Relaxed structures from a DFT study of RuCp2 adsorbed on bare GaAs(110)

They can include metastable forms and reference structures, such as a clean host or a free molecule. Learned potentials proposed many of the starting structures, and made any amorphous part.

A slab (As30C10Ga30H10Ru), relaxed in r2SCAN+rVV10 with the first 24 atoms held:
81
Lattice="11.9803 0 0 0 11.2952 0 0 0 29" pbc="T T F"
As 1.997 1.584 5
As 5.99 1.583 5.001
As 9.984 1.584 5
As 1.997 7.231 5
As 5.99 7.231 5
As 9.984 7.231 5
Ga 0 0.397 5.671
Ga 3.993 0.396 5.671
Ga 7.987 0.396 5.671
Ga 0 6.044 5.671
Ga 3.993 6.044 5.671
Ga 7.987 6.044 5.671
Ga 1.996 2.787 7.159
Ga 5.99 2.787 7.159
Ga 9.984 2.787 7.159
As 0 4.211 7.239
As 3.993 4.21 7.239
As 7.987 4.21 7.239
Ga 1.997 8.434 7.158
Ga 5.99 8.434 7.159
Ga 9.984 8.434 7.158
As 0 9.858 7.238
As 3.994 9.858 7.238
As 7.987 9.858 7.238
As 1.997 1.425 9.227
As 5.989 1.427 9.228
As 9.984 1.42 9.227
Ga 3.993 5.647 9.23
Ga -0.001 5.652 9.229
Ga 7.988 5.652 9.227
As 1.998 7.085 9.234
As 5.989 7.083 9.233
As 9.983 7.087 9.234
Ga 0.003 11.286 9.235
Ga 3.994 11.288 9.239
Ga 7.983 11.286 9.237
As 0.002 4.2 11.207
As 3.99 4.196 11.21
As 7.986 4.197 11.201
As 0.005 9.86 11.241
As 3.997 9.883 11.245
As 7.979 9.862 11.246
Ga 1.996 2.77 11.3
Ga 5.987 2.775 11.301
Ga 9.985 2.785 11.286
Ga 2.011 8.442 11.306
Ga 5.978 8.436 11.308
Ga 9.982 8.445 11.307
Ga 0.007 0.416 12.793
Ga 7.981 0.423 12.797
Ga 3.989 6.02 12.777
Ga 7.999 6.019 12.765
Ga 11.967 6.026 12.771
Ga 4.005 0.314 12.973
As 1.994 1.607 13.462
As 5.999 1.623 13.466
As 9.987 1.599 13.455
As 1.984 7.199 13.454
As 6.001 7.184 13.451
As 9.98 7.218 13.458
H 3.94 9.161 14.185
C 4.094 9.892 14.965
H 6.324 9.893 15.222
C 5.358 10.218 15.575
H 1.995 10.424 15.569
C 3.054 10.497 15.76
H 3.867 6.334 16.161
C 5.096 11.068 16.689
C 3.682 11.239 16.804
C 3.965 6.942 17.048
Ru 4.164 9.113 16.997
H 5.84 0.215 17.334
H 6.179 7.031 17.353
H 3.175 0.537 17.549
H 1.84 7.434 17.548
C 5.19 7.313 17.678
C 2.889 7.529 17.781
C 4.873 8.134 18.804
C 3.45 8.266 18.869
H 5.582 8.574 19.488
H 2.899 8.824 19.61

A slab (As30C10Ga30H10Ru), relaxed in r2SCAN+rVV10 with the first 24 atoms held:
81
Lattice="11.9803 0 0 0 11.2952 0 0 0 29" pbc="T T F"
As 1.997 1.584 5
As 5.99 1.583 5.001
As 9.984 1.584 5
As 1.997 7.231 5
As 5.99 7.231 5
As 9.984 7.231 5
Ga 0 0.397 5.671
Ga 3.993 0.396 5.671
Ga 7.987 0.396 5.671
Ga 0 6.044 5.671
Ga 3.993 6.044 5.671
Ga 7.987 6.044 5.671
Ga 1.996 2.787 7.159
Ga 5.99 2.787 7.159
Ga 9.984 2.787 7.159
As 0 4.211 7.239
As 3.993 4.21 7.239
As 7.987 4.21 7.239
Ga 1.997 8.434 7.158
Ga 5.99 8.434 7.159
Ga 9.984 8.434 7.158
As 0 9.858 7.238
As 3.994 9.858 7.238
As 7.987 9.858 7.238
Ga 0 0 9.229
Ga 3.993 0.004 9.228
Ga 7.985 0.005 9.226
As 1.994 1.437 9.234
As 5.989 1.44 9.234
As 9.984 1.436 9.233
Ga -0.001 5.642 9.24
Ga 3.989 5.639 9.236
Ga 7.99 5.639 9.237
As 1.996 7.074 9.228
As 5.989 7.069 9.227
As 9.984 7.075 9.228
As 3.986 4.213 11.242
As 7.992 4.215 11.245
As 11.977 4.236 11.244
As 0.001 9.845 11.21
As 3.99 9.849 11.207
As 7.987 9.846 11.202
Ga 1.982 2.794 11.307
Ga 5.99 2.797 11.307
Ga 9.995 2.791 11.307
Ga 1.995 8.419 11.302
Ga 5.988 8.434 11.286
Ga 9.985 8.423 11.3
Ga 0 0.374 12.778
Ga 4.004 0.379 12.771
Ga 7.972 0.374 12.766
Ga 3.986 6.065 12.794
Ga 7.992 6.071 12.795
Ga 11.972 5.962 12.971
As 9.97 1.542 13.452
As 2.006 1.551 13.456
As 5.99 1.571 13.459
As 5.987 7.248 13.455
As 1.999 7.257 13.464
As 9.975 7.268 13.464
H 0.018 3.505 14.181
C 11.905 4.24 14.966
H 9.686 4.358 15.285
H 2.064 4.659 15.512
C 10.678 4.631 15.612
C 1.016 4.789 15.733
H 0.031 0.677 16.165
C 11.014 5.466 16.717
C 0.458 5.562 16.792
Ru 11.85 3.466 17.002
C 11.954 1.288 17.053
H 9.75 1.475 17.387
H 10.313 5.947 17.381
H 2.125 1.686 17.523
H 1.016 6.128 17.521
C 10.755 1.714 17.699
C 1.084 1.827 17.77
C 11.124 2.52 18.819
C 0.571 2.589 18.864
H 10.445 2.992 19.512
H 1.157 3.122 19.597

A slab (As30C10Ga30H10Ru), relaxed in r2SCAN+rVV10 with the first 24 atoms held:
81
Lattice="11.9803 0 0 0 11.2952 0 0 0 29" pbc="T T F"
As 1.997 1.584 5
As 5.99 1.583 5.001
As 9.984 1.584 5
As 1.997 7.231 5
As 5.99 7.231 5
As 9.984 7.231 5
Ga 0 0.397 5.671
Ga 3.993 0.396 5.671
Ga 7.987 0.396 5.671
Ga 0 6.044 5.671
Ga 3.993 6.044 5.671
Ga 7.987 6.044 5.671
Ga 1.996 2.787 7.159
Ga 5.99 2.787 7.159
Ga 9.984 2.787 7.159
As 0 4.211 7.239
As 3.993 4.21 7.239
As 7.987 4.21 7.239
Ga 1.997 8.434 7.158
Ga 5.99 8.434 7.159
Ga 9.984 8.434 7.158
As 0 9.858 7.238
As 3.994 9.858 7.238
As 7.987 9.858 7.238
Ga 0 0 9.23
Ga 3.994 0.004 9.228
Ga 7.986 0.005 9.227
As 1.995 1.436 9.234
As 5.99 1.44 9.234
As 9.985 1.436 9.234
Ga 0 5.642 9.239
Ga 3.99 5.639 9.236
Ga 7.991 5.639 9.237
As 1.996 7.075 9.228
As 5.991 7.069 9.227
As 9.985 7.075 9.228
As 3.988 4.214 11.242
As 7.994 4.215 11.244
As 11.979 4.236 11.243
As 0.001 9.845 11.211
As 3.991 9.847 11.206
As 7.988 9.847 11.204
Ga 1.983 2.793 11.306
Ga 5.991 2.797 11.307
Ga 9.996 2.791 11.307
Ga 1.996 8.42 11.302
Ga 5.99 8.434 11.286
Ga 9.985 8.423 11.301
Ga 0.002 0.375 12.778
Ga 4.008 0.377 12.769
Ga 7.976 0.376 12.768
Ga 3.987 6.066 12.794
Ga 7.992 6.07 12.794
Ga 11.976 5.961 12.971
As 2.011 1.549 13.454
As 9.973 1.546 13.454
As 5.992 1.572 13.459
As 5.989 7.248 13.455
As 2 7.258 13.465
As 9.977 7.265 13.464
H 0.037 3.503 14.177
C 11.953 4.238 14.966
H 9.742 4.413 15.311
H 2.128 4.598 15.486
C 10.744 4.658 15.627
C 1.087 4.754 15.72
H 0.134 0.673 16.159
C 11.115 5.48 16.731
C 0.562 5.538 16.788
C 0.039 1.28 17.046
Ru 11.901 3.458 17
H 9.804 1.451 17.301
H 10.436 5.977 17.405
H 1.145 6.086 17.513
H 2.169 1.69 17.595
C 10.795 1.696 17.65
C 1.119 1.823 17.805
C 11.117 2.499 18.786
C 0.562 2.578 18.882
H 10.41 2.963 19.456
H 1.117 3.112 19.637

A slab (As30C10Ga30H10Ru), relaxed in r2SCAN+rVV10 with the first 24 atoms held:
81
Lattice="11.9803 0 0 0 11.2952 0 0 0 29" pbc="T T F"
As 1.997 1.584 5
As 5.99 1.583 5.001
As 9.984 1.584 5
As 1.997 7.231 5
As 5.99 7.231 5
As 9.984 7.231 5
Ga 0 0.397 5.671
Ga 3.993 0.396 5.671
Ga 7.987 0.396 5.671
Ga 0 6.044 5.671
Ga 3.993 6.044 5.671
Ga 7.987 6.044 5.671
Ga 1.996 2.787 7.159
Ga 5.99 2.787 7.159
Ga 9.984 2.787 7.159
As 0 4.211 7.239
As 3.993 4.21 7.239
As 7.987 4.21 7.239
Ga 1.997 8.434 7.158
Ga 5.99 8.434 7.159
Ga 9.984 8.434 7.158
As 0 9.858 7.238
As 3.994 9.858 7.238
As 7.987 9.858 7.238
As 1.998 1.427 9.228
As 5.99 1.427 9.228
As 9.984 1.421 9.227
Ga 3.994 5.648 9.23
Ga -0.001 5.653 9.227
Ga 7.988 5.652 9.228
As 1.998 7.084 9.233
As 5.989 7.084 9.234
As 9.984 7.088 9.234
Ga 0.004 11.287 9.236
Ga 3.993 11.289 9.239
Ga 7.984 11.287 9.235
As 0.002 4.199 11.203
As 3.996 4.198 11.21
As 7.985 4.201 11.206
As 0.008 9.863 11.245
As 3.992 9.884 11.243
As 7.982 9.861 11.242
Ga 1.999 2.776 11.3
Ga 5.99 2.773 11.301
Ga 9.984 2.787 11.286
Ga 2.01 8.439 11.307
Ga 5.977 8.442 11.306
Ga 9.985 8.445 11.307
Ga 0.007 0.423 12.795
Ga 7.981 0.419 12.793
Ga 3.997 6.022 12.777
Ga 8.001 6.026 12.77
Ga 11.97 6.023 12.767
Ga 3.988 0.315 12.971
As 1.99 1.621 13.464
As 5.995 1.611 13.463
As 9.983 1.6 13.455
As 1.987 7.192 13.452
As 6.004 7.198 13.455
As 9.987 7.22 13.458
H 4.047 9.157 14.18
C 3.949 9.894 14.963
H 1.728 10.005 15.273
H 6.084 10.321 15.515
C 2.717 10.282 15.603
C 5.035 10.446 15.733
H 4.049 6.331 16.16
C 3.047 11.118 16.709
C 4.471 11.219 16.789
C 3.992 6.942 17.047
Ru 3.888 9.12 16.998
H 2.342 0.302 17.37
H 1.789 7.127 17.386
H 5.023 0.493 17.52
H 6.144 7.34 17.514
C 2.794 7.367 17.696
C 5.104 7.481 17.764
C 3.164 8.173 18.816
C 4.592 8.242 18.858
H 2.486 8.644 19.51
H 5.179 8.776 19.59

A slab (As30C10Ga30H10Ru), relaxed in r2SCAN+rVV10 with the first 24 atoms held:
81
Lattice="11.9803 0 0 0 11.2952 0 0 0 29" pbc="T T F"
As 1.997 1.584 5
As 5.99 1.583 5.001
As 9.984 1.584 5
As 1.997 7.231 5
As 5.99 7.231 5
As 9.984 7.231 5
Ga 0 0.397 5.671
Ga 3.993 0.396 5.671
Ga 7.987 0.396 5.671
Ga 0 6.044 5.671
Ga 3.993 6.044 5.671
Ga 7.987 6.044 5.671
Ga 1.996 2.787 7.159
Ga 5.99 2.787 7.159
Ga 9.984 2.787 7.159
As 0 4.211 7.239
As 3.993 4.21 7.239
As 7.987 4.21 7.239
Ga 1.997 8.434 7.158
Ga 5.99 8.434 7.159
Ga 9.984 8.434 7.158
As 0 9.858 7.238
As 3.994 9.858 7.238
As 7.987 9.858 7.238
Ga 4.002 0.015 9.215
Ga 11.974 0.004 9.222
As 1.996 1.428 9.228
As 6.003 1.426 9.22
As 9.975 1.42 9.216
Ga 3.986 5.649 9.235
Ga 7.991 5.643 9.232
As 5.99 7.075 9.229
As 9.988 7.072 9.22
Ga 7.988 11.28 9.229
Ga 0 5.633 9.267
As 1.992 7.092 9.263
As 3.996 4.17 11.204
As 7.996 4.194 11.216
As 4.024 9.897 11.217
As 8.009 9.851 11.223
As 11.943 9.879 11.222
Ga 1.954 2.795 11.287
Ga 6.003 2.778 11.283
Ga 9.998 2.775 11.273
As 11.957 4.217 11.253
Ga 6.008 8.444 11.287
Ga 9.988 8.382 11.307
Ga 1.997 8.549 11.288
Ga 4.064 6.016 12.739
Ga 4.003 0.441 12.775
Ga 7.986 0.391 12.785
Ga 11.949 0.421 12.774
Ga 8.041 6.03 12.776
Ga 11.925 5.666 13.213
As 1.947 7.053 13.206
As 6.035 7.199 13.426
As 10.004 7.206 13.433
As 1.984 1.581 13.453
As 6.002 1.6 13.466
As 9.965 1.602 13.464
H 3.926 9.084 14.216
H 2.596 4.349 14.902
H 1.535 10.091 15.008
C 0.426 5.093 15.085
C 3.478 8.97 15.192
H 11.857 4.169 15.331
C 1.889 4.965 15.446
C 2.204 9.496 15.608
Ru 2.097 7.312 15.751
C 0.111 6.233 16.026
H 11.144 6.756 16.041
H 5.023 7.782 16.257
C 4.065 8.277 16.275
C 2.103 5.376 16.774
C 2.012 9.116 16.961
C 0.967 6.166 17.154
H 2.967 5.156 17.385
C 3.154 8.351 17.369
H 1.153 9.36 17.568
H 0.809 6.622 18.122
H 3.304 7.915 18.346
